Relaxed crystal structures

Ca2SbI (R-3m), relaxed in r2SCAN+rVV10:
{"group": "R-3m", "cell": {"a": 4.599, "c": 22.38}, "sites": [["Ca", "6c", 0, 0, 0.264], ["Sb", "3a", 0, 0, 0], ["I", "3b", 0, 0, 0.5]]}

Ge19Sb4I4 (P-43n), relaxed in r2SCAN+rVV10:
{"group": "P-43n", "cell": {"a": 10.911}, "sites": [["Ge", "6d", 0.25, 0, 0.5], ["Ge", "8e", 0.8222, 0.8222, 0.8222], ["Ge", "24i", 0.9905, 0.3153, 0.115], ["Sb", "8e", 0.1841, 0.1841, 0.1841], ["I", "2a", 0, 0, 0], ["I", "6c", 0.25, 0.5, 0]]}

PbSbO2I (Cmcm), relaxed in r2SCAN+rVV10:
{"group": "Cmcm", "cell": {"a": 5.773, "b": 13.483, "c": 5.556}, "sites": [["Pb", "4c", 0, 0.3976, 0.25], ["Sb", "4c", 0, 0.0711, 0.25], ["I", "4c", 0, 0.7447, 0.25], ["O", "8e", 0.222, 0, 0]]}

SbIO6 (R-3), relaxed in r2SCAN+rVV10:
{"group": "R-3", "cell": {"a": 4.912, "c": 13.124}, "sites": [["Sb", "3a", 0, 0, 0], ["I", "3b", 0, 0, 0.5], ["O", "18f", 0.0302, 0.3451, 0.0854]]}

Zr5Sb3I (P63/mcm), relaxed in r2SCAN+rVV10:
{"group": "P6_3/mcm", "cell": {"a": 8.725, "c": 6.148}, "sites": [["Zr", "4d", "1/3", "2/3", 0], ["Zr", "6g", 0.2852, 0, 0.25], ["Sb", "6g", 0.6142, 0, 0.25], ["I", "2b", 0, 0, 0]]}

Zr10Sb6I (P-31m), relaxed in r2SCAN+rVV10:
{"group": "P-31m", "cell": {"a": 8.6, "c": 5.899}, "sites": [["Zr", "2c", "1/3", "2/3", 0], ["Zr", "2d", "1/3", "2/3", 0.5], ["Zr", "6k", 0.2682, 0, 0.2791], ["Sb", "6k", 0.6111, 0, 0.246], ["I", "1a", 0, 0, 0]]}

CaSbIO7 (Imma), relaxed in r2SCAN+rVV10:
{"group": "Imma", "cell": {"a": 7.178, "b": 10.187, "c": 7.539}, "sites": [["Ca", "4a", 0, 0, 0], ["I", "4b", 0, 0, 0.5], ["Sb", "4c", 0.25, 0.25, 0.25], ["O", "4e", 0, 0.25, 0.1499], ["O", "8h", 0, 0.4307, 0.7177], ["O", "16j", 0.2027, 0.3842, 0.4348]]}

SbSI (Pnma), relaxed in r2SCAN+rVV10:
{"group": "Pnma", "cell": {"a": 8.633, "b": 4.087, "c": 10.227}, "sites": [["Sb", "4c", 0.1176, 0.25, 0.1238], ["S", "4c", 0.346, 0.25, 0.4548], ["I", "4c", 0.0088, 0.25, 0.6731]]}

Sb2TeI2O15 (R3c), relaxed in r2SCAN+rVV10:
{"group": "R3c", "cell": {"a": 4.913, "c": 65.659}, "sites": [["Te", "6a", 0, 0, 0], ["Sb", "6a", 0, 0, 0.0989], ["Sb", "6a", 0, 0, 0.1991], ["I", "6a", 0, 0, 0.2991], ["I", "6a", 0, 0, 0.3991], ["O", "18b", 0.9801, 0.6693, 0.0153], ["O", "18b", 0.3428, 0.0321, 0.1165], ["O", "18b", 0.9717, 0.6563, 0.2166], ["O", "18b", 0.3307, 0.0262, 0.3154], ["O", "18b", 0.9835, 0.6811, 0.4157]]}

SbIO6 (R-3), relaxed in r2SCAN:
{"group": "R-3", "cell": {"a": 4.955, "c": 13.124}, "sites": [["Sb", "3a", 0, 0, 0], ["I", "3b", 0, 0, 0.5], ["O", "18f", 0.0356, 0.3451, 0.0854]]}

SbIO6 (R3), relaxed in r2SCAN+rVV10:
{"group": "R3", "cell": {"a": 5.178, "c": 14.233}, "sites": [["Sb", "3a", 0, 0, 0], ["I", "3a", 0, 0, 0.3342], ["O", "9b", 0.2991, 0.3485, 0.0759], ["O", "9b", 0.0514, 0.3492, 0.9247]]}

SbIO6 (Pn-3), relaxed in r2SCAN+rVV10:
{"group": "Pn-3", "origin": 2, "cell": {"a": 7.284}, "sites": [["Sb", "4b", 0, 0, 0], ["I", "4c", 0.5, 0.5, 0.5], ["O", "24h", 0.2575, 0.0617, 0.9469]]}
